Relaxed surfaces of Y6Ir5 (Immm)

Miller indices refer to the conventional cell with roughly a = 4.9 Å, b = 6.7 Å, c = 14.7 Å. A slab's termination, or an adsorbate's site, needn't be the most stable one. Unless it was free, the lattice is the bulk crystal's, which may come from another functional.

A (001) slab (10 Ir and 12 Y atoms), relaxed in RPBE with the first 16 atoms held:
22
Lattice="4.9015 0 0 0 13.5942 0 0 0 22.6705" pbc="T T F"
Ir 0 0 10.091
Y 2.451 1.71 10.101
Ir 0 3.399 10.125
Y 2.451 5.087 10.101
Ir 0 6.797 10.091
Y 2.451 8.507 10.101
Ir 0 10.196 10.125
Y 2.451 11.884 10.101
Ir 2.451 0 12.545
Ir 2.451 6.797 12.545
Y 0 1.688 12.57
Ir 2.451 3.399 12.579
Y 0 5.109 12.57
Y 0 8.485 12.57
Ir 2.451 10.196 12.579
Y 0 11.906 12.57
Y 0 5.063 7.763
Y 0 8.449 7.756
Ir 2.451 6.772 7.862
Ir 0 3.424 14.808
Y 2.451 1.746 14.914
Y 2.451 5.132 14.907

A (001) slab (10 Ir and 12 Y atoms), relaxed in RPBE with the first 11 atoms held:
22
Lattice="4.9015 0 0 0 13.5942 0 0 0 22.6705" pbc="T T F"
Y 0 5.063 6.513
Y 0 8.449 6.506
Ir 2.451 6.772 6.612
Ir 0 0 8.841
Ir 0 6.797 8.841
Y 2.451 1.71 8.851
Ir 0 3.399 8.875
Y 2.451 5.087 8.851
Y 2.451 8.507 8.851
Ir 0 10.196 8.875
Y 2.451 11.884 8.851
Ir 2.451 10.297 11.135
Ir 2.451 0.081 11.247
Y 0 1.703 11.225
Ir 2.451 3.37 11.341
Y 0 5.092 11.258
Ir 2.451 6.744 11.271
Y 0 11.972 11.323
Y 0 8.523 11.364
Ir 0 3.409 13.515
Y 2.451 1.731 13.637
Y 2.451 5.112 13.637

A (001) slab with H added as an adsorbate (1 H, 20 Ir and 24 Y atoms), relaxed in RPBE with the first 22 atoms held:
45
Lattice="9.8031 0 0 0 13.5942 0 0 0 22.6705" pbc="T T F"
Y 0 5.063 6.513
Y 4.902 5.063 6.513
Y 0 8.449 6.506
Y 4.902 8.449 6.506
Ir 2.451 6.772 6.612
Ir 7.352 6.772 6.612
Ir 0 0 8.841
Ir 4.902 0 8.841
Ir 0 6.797 8.841
Ir 4.902 6.797 8.841
Y 2.451 1.71 8.851
Y 7.352 1.71 8.851
Ir 0 3.399 8.875
Ir 4.902 3.399 8.875
Y 2.451 5.087 8.851
Y 7.352 5.087 8.851
Y 2.451 8.507 8.851
Y 7.352 8.507 8.851
Ir 0 10.196 8.875
Ir 4.902 10.196 8.875
Y 2.451 11.884 8.851
Y 7.352 11.884 8.851
Ir 2.447 10.299 11.143
Ir 7.353 10.297 11.139
Y 4.903 1.705 11.22
Y 9.791 1.686 11.226
Ir 2.447 0.083 11.254
Ir 7.344 0.071 11.252
Ir 2.432 3.368 11.348
Y 4.902 5.089 11.256
Y 9.788 5.107 11.261
Ir 2.448 6.736 11.282
Ir 7.342 6.752 11.282
Y 4.9 11.971 11.326
Y 9.799 11.965 11.329
Ir 7.381 3.362 11.375
Y 4.9 8.523 11.37
Y 9.798 8.528 11.372
Ir 4.844 3.408 13.518
Ir 9.629 3.408 13.539
Y 2.454 1.718 13.624
Y 2.456 5.115 13.626
Y 7.298 1.707 13.668
Y 7.303 5.124 13.663
H 0.973 3.429 14.787

A (001) slab with H added as an adsorbate (1 H, 20 Ir and 24 Y atoms), relaxed in RPBE with the first 22 atoms held:
45
Lattice="9.8031 0 0 0 13.5942 0 0 0 22.6705" pbc="T T F"
Y 0 5.063 6.513
Y 4.902 5.063 6.513
Y 0 8.449 6.506
Y 4.902 8.449 6.506
Ir 2.451 6.772 6.612
Ir 7.352 6.772 6.612
Ir 0 0 8.841
Ir 4.902 0 8.841
Ir 0 6.797 8.841
Ir 4.902 6.797 8.841
Y 2.451 1.71 8.851
Y 7.352 1.71 8.851
Ir 0 3.399 8.875
Ir 4.902 3.399 8.875
Y 2.451 5.087 8.851
Y 7.352 5.087 8.851
Y 2.451 8.507 8.851
Y 7.352 8.507 8.851
Ir 0 10.196 8.875
Ir 4.902 10.196 8.875
Y 2.451 11.884 8.851
Y 7.352 11.884 8.851
Ir 7.376 10.299 11.135
Ir 2.463 0.094 11.243
Y 0.004 1.709 11.236
Y 4.906 1.709 11.234
Ir 2.548 10.268 11.165
Ir 7.362 0.092 11.253
Ir 2.456 3.371 11.341
Ir 7.357 3.367 11.343
Y 0.005 5.089 11.268
Y 4.907 5.088 11.264
Ir 2.463 6.733 11.278
Ir 7.363 6.726 11.28
Y 4.921 11.975 11.329
Y 9.8 11.98 11.322
Y 4.926 8.522 11.381
Y 9.797 8.518 11.375
H 1.391 10.273 12.408
Ir 0.004 3.411 13.527
Ir 4.904 3.41 13.525
Y 2.455 1.732 13.648
Y 2.457 5.113 13.646
Y 7.357 1.728 13.651
Y 7.359 5.107 13.651

A (001) slab with Cl added as an adsorbate (1 Cl, 20 Ir and 24 Y atoms), relaxed in RPBE with the first 22 atoms held:
45
Lattice="9.8031 0 0 0 13.5942 0 0 0 22.6705" pbc="T T F"
Y 0 5.063 6.513
Y 4.902 5.063 6.513
Y 0 8.449 6.506
Y 4.902 8.449 6.506
Ir 2.451 6.772 6.612
Ir 7.352 6.772 6.612
Ir 0 0 8.841
Ir 4.902 0 8.841
Ir 0 6.797 8.841
Ir 4.902 6.797 8.841
Y 2.451 1.71 8.851
Y 7.352 1.71 8.851
Ir 0 3.399 8.875
Ir 4.902 3.399 8.875
Y 2.451 5.087 8.851
Y 7.352 5.087 8.851
Y 2.451 8.507 8.851
Y 7.352 8.507 8.851
Ir 0 10.196 8.875
Ir 4.902 10.196 8.875
Y 2.451 11.884 8.851
Y 7.352 11.884 8.851
Ir 2.451 10.307 11.13
Ir 7.352 10.304 11.136
Ir 7.352 0.082 11.244
Y 0 1.71 11.232
Y 4.901 1.71 11.232
Ir 2.451 6.741 11.245
Ir 2.451 0.09 11.252
Ir 2.451 3.364 11.323
Ir 7.352 3.37 11.331
Y 0.014 5.085 11.271
Y 4.887 5.085 11.271
Ir 7.352 6.73 11.274
Y 0 11.978 11.328
Y 4.901 11.978 11.328
Y 0.002 8.517 11.377
Y 4.899 8.517 11.377
Ir 4.946 3.404 13.504
Ir 9.759 3.404 13.504
Y 7.352 1.724 13.644
Y 2.451 1.8 13.636
Y 7.352 5.122 13.653
Y 2.451 5.301 13.804
Cl 2.451 6.782 15.859
